Relaxed structures from a DFT study of interstitial F at the Σ3 (112)[1-10] symmetric tilt grain boundary in CsCl-type RuAl

They can include metastable forms and reference structures, such as a clean host or a free molecule. Learned potentials proposed many of the starting structures, and made any amorphous part.

A slab (Al88FRu88, net moment 8.6 μB), relaxed in r2SCAN with the first 24 atoms held:
177
Lattice="8.4373 5.1668 0 -8.4373 5.1668 0 0 0 38.54" pbc="T T F"
Al -1.054 2.571 17.3
Al 3.165 2.571 17.3
Al -1.054 7.738 17.3
Al 3.165 7.738 17.3
Ru -5.272 5.135 17.399
Ru -1.054 5.135 17.399
Ru 3.165 5.136 17.399
Ru 7.383 5.135 17.399
Al 1.055 0.956 18.665
Ru -3.163 3.521 18.657
Ru 1.055 3.522 18.657
Ru 5.274 3.521 18.657
Al -3.163 6.123 18.665
Al 1.055 6.123 18.665
Al 5.274 6.123 18.665
Ru 1.055 8.688 18.657
Ru -5.272 5.139 19.915
Ru -1.054 5.139 19.915
Ru 3.165 5.139 19.915
Ru 7.383 5.139 19.915
Al -1.054 2.576 20.02
Al 3.165 2.576 20.02
Al -1.054 7.743 20.02
Al 3.165 7.743 20.02
Al -3.165 2.477 6.499
Al 1.054 2.477 6.499
Ru -7.38 5.082 6.529
Ru -3.161 5.082 6.528
Ru 1.057 5.082 6.528
Ru 5.276 5.082 6.529
Al -3.165 7.644 6.499
Al 1.054 7.644 6.499
Ru -5.274 3.548 7.521
Ru -1.055 3.548 7.521
Ru 3.164 3.548 7.521
Ru -1.055 8.715 7.521
Al -1.052 0.948 7.648
Al -5.27 6.115 7.648
Al -1.053 6.115 7.648
Al 3.166 6.115 7.648
Ru 1.057 1.722 8.864
Al -3.163 4.295 8.9
Al 1.056 4.295 8.901
Al 5.274 4.295 8.901
Ru -3.162 6.889 8.864
Ru 1.056 6.889 8.864
Ru 5.275 6.889 8.864
Al 1.055 9.461 8.901
Al -1.053 2.615 10.022
Al 3.166 2.615 10.022
Al -1.053 7.782 10.022
Al 3.166 7.782 10.022
Ru -5.272 5.185 10.065
Ru -1.054 5.185 10.065
Ru 3.165 5.185 10.065
Ru 7.383 5.185 10.065
Al 1.056 0.852 11.297
Ru -3.163 3.433 11.286
Ru 1.055 3.433 11.286
Ru 5.274 3.433 11.286
Al -3.163 6.019 11.297
Al 1.056 6.019 11.297
Al 5.275 6.019 11.297
Ru 1.055 8.599 11.286
Ru -1.053 1.73 12.478
Al -5.273 4.315 12.492
Al -1.054 4.315 12.492
Al 3.164 4.315 12.492
Ru -5.272 6.896 12.478
Ru -1.053 6.896 12.478
Ru 3.165 6.896 12.478
Al -1.054 9.482 12.492
Al -3.163 2.566 13.734
Al 1.056 2.566 13.734
Ru -7.383 5.157 13.729
Ru -3.164 5.157 13.728
Ru 1.054 5.157 13.728
Ru 5.273 5.157 13.729
Al -3.163 7.733 13.734
Al 1.056 7.733 13.734
Al -1.056 0.875 14.908
Ru 3.164 3.45 14.921
Ru -5.273 3.45 14.921
Ru -1.054 3.45 14.921
Al -5.275 6.041 14.909
Al -1.056 6.042 14.908
Al 3.162 6.041 14.908
Ru -1.054 8.617 14.921
Al -3.164 4.267 16.141
Al 1.055 4.267 16.141
Al 5.273 4.267 16.141
Al 1.055 9.434 16.141
Ru 1.054 1.68 16.205
Ru -3.165 6.847 16.205
Ru 1.054 6.847 16.205
Ru 5.272 6.847 16.205
Ru 1.054 1.689 21.118
Ru -3.164 6.856 21.119
Ru 1.054 6.856 21.119
Ru 5.273 6.856 21.119
Al -3.164 4.277 21.177
Al 1.054 4.277 21.177
Al 5.273 4.277 21.177
Al 1.054 9.444 21.177
Al -1.056 0.878 22.401
Ru -5.273 3.457 22.394
Ru -1.055 3.457 22.393
Ru 3.164 3.457 22.394
Al -5.276 6.043 22.4
Al -1.056 6.045 22.403
Al 3.164 6.043 22.4
Ru -1.054 8.625 22.398
Al -3.163 2.584 23.59
Al 1.054 2.583 23.59
Ru -7.384 5.171 23.595
Ru -3.165 5.173 23.594
Ru 1.056 5.173 23.594
Ru 5.275 5.171 23.596
Al -3.164 7.751 23.593
Al 1.056 7.751 23.593
Ru -1.053 1.737 24.826
Al -5.274 4.316 24.821
Al -1.054 4.319 24.815
Al 3.166 4.316 24.821
Ru -5.273 6.9 24.822
Ru -1.054 6.909 24.828
Ru 3.166 6.9 24.822
Al -1.054 9.49 24.833
Al 1.053 0.859 26.032
Ru -3.161 3.443 26.045
Ru 1.054 3.443 26.045
Al -3.166 6.03 26.03
Al 1.06 6.03 26.03
Al 5.278 6.026 26.033
Ru 5.276 3.444 26.051
Ru 1.055 8.611 26.052
Al 3.162 2.586 27.247
Ru -1.053 5.174 27.235
Al 3.17 7.753 27.247
Al -1.053 2.594 27.253
Ru -5.272 5.164 27.251
Ru 3.166 5.163 27.251
Ru 7.385 5.175 27.274
Al -1.053 7.771 27.271
Ru 1.052 1.737 28.467
Al -3.156 4.339 28.502
Al 1.052 4.339 28.502
Al 5.273 4.331 28.516
Ru -3.165 6.912 28.467
Ru 1.06 6.912 28.467
Ru 5.279 6.904 28.467
Al 1.06 9.498 28.516
Al -5.264 6.015 29.625
Al -1.053 6.031 29.6
Al 3.158 6.015 29.625
Al -1.053 0.881 29.685
Ru -5.251 3.441 29.671
Ru 3.145 3.441 29.671
Ru -1.053 3.474 29.669
Ru -1.053 8.626 29.724
Al -3.112 2.664 30.885
Al 1.007 2.663 30.886
Al -3.186 7.85 30.89
Al 1.081 7.848 30.891
Ru -7.347 5.271 30.986
Ru -3.151 5.284 31.021
Ru 1.042 5.284 31.02
Ru 5.239 5.272 30.987
Al -5.246 4.191 32.033
Al 3.136 4.192 32.032
Ru -5.29 6.795 31.992
Ru -1.054 6.753 31.968
Ru 3.186 6.795 31.991
Ru -1.053 1.64 32.072
Al -1.054 4.15 32.051
Al -1.054 9.3 32.123
F 7.386 5.151 33.547
